Relaxed surfaces of TaNaLa2O8Rb4 (Cmce)

Miller indices refer to the conventional cell with roughly a = 7.2 Å, b = 12.2 Å, c = 12.9 Å. A slab's termination, or an adsorbate's site, needn't be the most stable one. Unless it was free, the lattice is the bulk crystal's, which may come from another functional.

A (001) slab (4 La, 2 Na, 16 O, 8 Rb and 2 Ta atoms), relaxed in r2SCAN+rVV10 with the first 12 atoms held:
32
Lattice="7.0132 0 0 -3.2471 6.2162 0 0 0 28.645" pbc="T T F"
O 1.878 1.431 12.244
O 3.367 3.889 12.244
O 0.409 4.001 12.243
O 5.212 1.091 12.331
Rb -1.616 5.228 14.233
Rb 0.099 2.064 14.293
Rb 1.982 5.172 14.293
Rb 3.514 2.12 14.352
O 1.484 0.781 16.341
O 5.539 0.893 16.342
O 0.082 4.199 16.254
O 3.761 4.539 16.341
Rb 1.581 1.09 8.23
Rb 3.532 4.31 8.23
O 3.32 2.237 9.932
O -1.576 5.204 9.926
O 0.4 2.313 10.06
O 1.901 4.791 10.06
La -1.6 3.081 11.035
La 0.294 6.208 11.035
Na 6.994 0.011 11.214
Ta 1.871 3.116 11.177
Na 1.896 3.1 17.153
La -1.612 3.134 17.534
Ta -3.23 6.206 17.465
La 0.242 6.194 17.534
O 0.028 1.684 18.59
O -1.786 5.331 18.556
O 2.286 5.412 18.59
O 3.728 1.99 18.731
Rb 1.872 3.114 20.072
Rb 5.49 0.923 20.52

A (001) slab (4 La, 2 Na, 16 O, 8 Rb and 2 Ta atoms), relaxed in r2SCAN+rVV10:
32
Lattice="7.0132 0 0 -3.2471 6.2162 0 0 0 28.705" pbc="T T F"
Rb 0.235 3.775 8.166
Rb 3.669 4.397 8.298
O -1.44 5.01 9.897
O 1.846 4.752 10.021
O 3.369 2.327 10.065
O 0.394 2.29 10.187
La 3.497 0.055 10.994
Na 0.02 0.078 11.152
Ta 1.883 3.111 11.239
La 5.402 3.081 11.275
O 1.914 1.423 12.309
O 0.423 4.058 12.314
O 5.171 1.036 12.356
O 3.362 3.911 12.351
Rb -1.605 5.232 14.267
Rb 1.975 5.213 14.306
Rb 0.092 2.105 14.399
Rb 3.525 2.124 14.438
O 0.041 4.144 16.349
O 1.479 0.803 16.354
O 5.554 0.95 16.391
O 3.797 4.531 16.396
La 0.272 6.189 17.43
Ta 0 0.003 17.466
Na 1.903 3.186 17.553
La -1.633 3.163 17.711
O 2.277 5.398 18.518
O -1.761 5.436 18.64
O -0.037 1.643 18.684
O 3.69 1.902 18.808
Rb 1.786 1.289 20.407
Rb 5.365 0.667 20.539

A (110) slab (8 La, 4 Na, 32 O, 16 Rb and 4 Ta atoms), relaxed in r2SCAN+rVV10 with the first 26 atoms held:
64
Lattice="7.0132 0 0 0 12.685 0 0 0 29.4638" pbc="T T F"
Rb 3.514 3.111 12.189
O 3.357 7.464 12.285
O 0.399 7.466 12.397
Na 1.883 0 13.178
La 5.39 0 13.178
Ta 1.883 6.343 13.178
La 5.39 6.343 13.178
O 3.367 5.219 13.959
O 0.409 5.221 14.071
Rb 3.667 9.514 14.222
Rb 0.252 9.574 14.166
O 0.082 1.209 14.269
O 3.761 1.123 14.609
O 1.888 7.466 14.855
Rb 1.982 3.171 15.242
O 5.567 7.552 15.195
Rb 5.397 3.231 15.298
O 5.24 11.563 15.393
O 2.282 11.562 15.505
La 0.259 0 16.286
Ta 3.766 0 16.286
La 0.259 6.343 16.286
Na 3.766 6.343 16.286
O 5.25 1.123 17.067
O 2.292 1.122 17.179
Rb 2.135 9.454 17.274
Rb 3.404 9.238 7.812
Rb 6.964 9.18 8.016
O 1.838 7.522 9.047
O 5.037 7.75 9.236
O 5.71 11.579 9.189
O 1.549 11.39 9.286
La 3.494 6.28 9.996
La 3.594 12.586 9.964
Na 0.044 6.452 10.216
Ta 0.145 12.374 10.248
O 1.502 1.06 10.504
O 5.647 0.912 10.926
Rb 1.881 9.347 11.103
O 5.208 5.125 11.22
Rb 5.376 9.339 11.216
O 1.876 5.243 11.56
Rb 0.101 3.219 11.666
O 0.148 11.446 11.87
O 3.634 11.623 11.904
O 5.501 5.103 17.594
O 2.015 5.281 17.559
Rb 5.548 9.562 17.798
O 3.773 11.586 17.904
Rb 0.273 2.997 18.248
O 0.441 11.467 18.244
Rb 3.768 3.004 18.361
O 0.002 7.255 18.538
O 4.147 7.403 18.959
Na 5.605 0.11 19.247
Ta 5.504 6.032 19.216
La 2.055 6.243 19.499
La 2.155 12.623 19.468
O 0.612 1.408 20.228
O 4.1 5.048 20.178
O 6.952 5.236 20.275
O 3.811 1.18 20.417
Rb 5.698 2.837 21.448
Rb 2.245 2.895 21.652

A (021) slab (8 La, 4 Na, 32 O, 16 Rb and 4 Ta atoms), relaxed in r2SCAN+rVV10 with the first 28 atoms held:
64
Lattice="7.2681 0 0 -3.634 14.0317 0 0 0 26.7452" pbc="T T F"
Rb 0 6.192 11.529
O 2.197 3.949 11.622
O 5.071 3.949 11.622
Rb 3.634 6.301 11.58
Na 0 2.564 11.923
Ta 3.634 2.564 11.923
La -1.817 9.58 11.923
La 1.817 9.58 11.923
O 2.197 1.179 12.224
O 5.071 1.179 12.224
Rb 0 12.859 12.266
Rb 3.634 12.968 12.317
O 3.634 10.291 13.248
O -1.437 7.652 13.373
O 1.437 7.652 13.373
O 0 10.049 13.556
O 3.634 2.842 13.961
Rb 1.817 5.01 14.169
Rb 5.451 5.01 14.169
O 0 2.757 14.344
La 1.817 1.282 14.634
La 5.451 1.282 14.634
Ta 0 8.298 14.634
Na 3.634 8.298 14.634
O 0 13.839 14.925
Rb -1.817 11.586 15.1
Rb 1.817 11.586 15.1
O 3.634 13.754 15.308
O 3.635 9.874 7.903
O 3.636 12.678 8.37
Rb -1.904 7.721 8.471
Rb 1.905 7.722 8.472
O 3.634 5.367 8.905
O 0 5.369 8.987
La 1.798 3.943 9.295
La 5.47 3.943 9.295
Na 0 10.813 9.341
Ta 3.635 11.088 9.271
Rb 1.801 0.296 9.383
Rb 5.468 0.295 9.381
O 0 2.441 9.482
O 3.634 2.323 9.924
O -2.003 11.482 10.297
O 2.004 11.482 10.295
O 0 8.907 10.482
O 3.636 9.064 10.537
O 0.063 6.583 15.755
O -1.375 8.96 15.856
O 1.465 8.991 15.89
O 3.542 6.502 16.201
O 1.529 1.196 17.091
O 5.943 1.343 17.1
Rb 0.312 3.608 17.144
Ta 3.646 13.916 17.188
La 1.698 7.235 17.283
Na -0.122 13.796 17.286
La -1.744 6.935 17.441
O -2.283 12.599 17.726
O 2.214 12.703 17.698
Rb -0.099 10.508 17.851
Rb 4.046 2.985 18.239
O 5.649 4.969 18.161
O 0.096 7.995 18.604
Rb 3.517 10.682 18.636

A (130) slab (12 La, 6 Na, 48 O, 24 Rb and 6 Ta atoms), relaxed in r2SCAN+rVV10 with the first 32 atoms held:
96
Lattice="12.4433 0 0 0 12.685 0 0 0 25.2622" pbc="T T F"
O 2.061 5.221 11.513
O 3.734 7.466 11.454
O 7.751 1.123 11.69
Rb 4.009 3.171 11.742
Rb 1.972 9.574 11.675
O 10.274 11.476 11.662
Ta 6.075 0 11.755
La 12.297 0 11.755
O 1.876 1.209 11.848
Rb 10.179 3.111 11.836
Na 6.075 6.343 11.755
La 12.297 6.343 11.755
Rb 8.142 9.514 11.768
O 4.4 11.562 11.82
O 10.09 7.464 11.997
O 8.417 5.219 12.057
O 6.918 11.562 13.205
O 5.245 1.122 13.265
O 10.935 5.219 13.442
O 1.015 7.552 13.414
Rb 5.156 9.454 13.426
La 3.038 0 13.507
Na 9.259 0 13.507
Rb 7.193 3.171 13.494
La 3.038 6.343 13.507
Ta 9.259 6.343 13.507
Rb 11.326 9.514 13.52
Rb 0.919 3.231 13.588
O 5.06 5.133 13.6
O 7.584 7.466 13.572
O 0.831 11.563 13.749
O 11.601 1.123 13.809
Rb 2.119 3.314 6.798
O 0.296 1.308 7.184
Rb 9.659 3.139 7.643
Rb 8.801 9.368 7.571
Rb 2.267 9.638 7.834
O 10.653 11.673 8.012
O 4.148 11.556 8.187
O 7.781 5.075 8.331
Ta 12.039 0.14 8.422
La 5.787 0.205 8.362
O 7.951 1.121 8.364
La 5.904 6.346 8.361
Na 12.372 6.342 8.536
O 10.433 7.604 8.469
O 2.041 5.227 8.61
O 3.778 7.5 8.572
O 0.825 11.856 9.453
O 7.142 7.68 9.589
O 11.238 1.19 9.762
La 9.211 6.297 9.817
Rb 0.895 3.231 9.936
O 4.672 5.293 9.92
Ta 2.894 6.393 9.897
Rb 11.518 9.463 9.866
O 1.251 7.54 10.041
Rb 5.06 9.524 9.951
La 8.975 12.654 10.007
Rb 6.902 3.296 10.117
O 11.236 4.99 10.132
Na 3.093 12.613 10.099
O 6.851 11.643 10.165
O 5.175 1.13 10.324
O 10.159 7.473 14.938
O 8.484 5.301 15.097
Rb 8.433 9.639 15.145
O 4.099 11.332 15.131
O 1.64 1.197 15.221
Na 12.242 6.271 15.163
Rb 10.274 3.182 15.311
La 6.36 6.312 15.255
Rb 1.997 9.574 15.327
O 10.663 11.636 15.342
Ta 12.441 0.05 15.365
Rb 3.817 3.121 15.396
La 6.124 12.64 15.445
O 4.096 7.532 15.5
O 8.193 1.338 15.673
O 2.067 5.513 15.809
Na 2.963 0 16.726
O 11.557 1.157 16.69
O 0.85 11.569 16.653
O 4.901 1.261 16.793
Ta 3.296 6.483 16.841
La 9.431 0.004 16.901
La 9.548 6.547 16.9
O 7.384 7.463 16.898
O 7.554 11.417 16.931
O 11.187 5.214 17.076
O 4.682 5.331 17.25
Rb 0.624 3.296 17.428
Rb 5.675 9.481 17.619
Rb 6.533 3.025 17.691
O 2.595 7.651 18.078
Rb 0.772 9.656 18.464

A (001) slab (8 La, 4 Na, 32 O, 16 Rb and 4 Ta atoms), relaxed in r2SCAN+rVV10 with the first 36 atoms held:
64
Lattice="7.0132 0 0 -3.2471 6.2162 0 0 0 41.39" pbc="T T F"
Rb -1.616 5.228 14.293
Rb 0.099 2.064 14.352
Rb 3.514 2.12 14.412
Rb 1.982 5.172 14.352
O 0.082 4.199 16.314
O 1.484 0.781 16.401
O 5.539 0.893 16.402
O 3.761 4.539 16.401
Ta 0 0 17.524
La 3.507 0 17.524
La -1.624 3.108 17.524
Na 1.883 3.108 17.524
O 0.005 1.677 18.647
O -1.773 5.323 18.646
O 2.282 5.435 18.647
O 3.684 2.017 18.733
Rb 0.252 4.096 20.635
Rb 1.784 1.044 20.695
Rb 3.667 4.152 20.695
Rb 5.382 0.988 20.755
O 3.357 2.215 22.744
O 0.399 2.327 22.743
O 1.888 4.785 22.743
O -1.446 5.125 22.657
Na 0 0 23.866
La 3.507 0 23.866
La -1.624 3.108 23.866
Ta 1.883 3.108 23.866
O 1.878 1.431 24.989
O 3.367 3.889 24.989
O 0.409 4.001 24.988
O 5.212 1.091 25.076
Rb 0.099 2.064 27.038
Rb -1.616 5.228 26.978
Rb 1.982 5.172 27.038
Rb 3.514 2.12 27.097
Rb 0.246 3.784 8.16
Rb 3.669 4.399 8.295
O -1.436 5.007 9.892
O 1.85 4.75 10.024
O 3.368 2.315 10.06
O 0.398 2.285 10.176
La 3.498 0.043 11.007
Na 0.018 0.066 11.152
Ta 1.884 3.106 11.232
La 5.402 3.073 11.259
O 1.911 1.416 12.308
O 3.366 3.9 12.34
O 0.422 4.043 12.311
O 5.173 1.035 12.363
O 1.483 0.792 29.05
O 0.043 4.143 29.027
O 5.552 0.935 29.079
O 3.794 4.524 29.082
La 0.271 6.182 30.131
Na 1.901 3.174 30.238
Ta -3.246 6.214 30.158
La -1.632 3.152 30.383
O 2.281 5.393 31.214
O -1.762 5.423 31.33
O -0.033 1.642 31.366
O 3.695 1.899 31.498
Rb 1.786 1.291 33.095
Rb 5.377 0.676 33.23
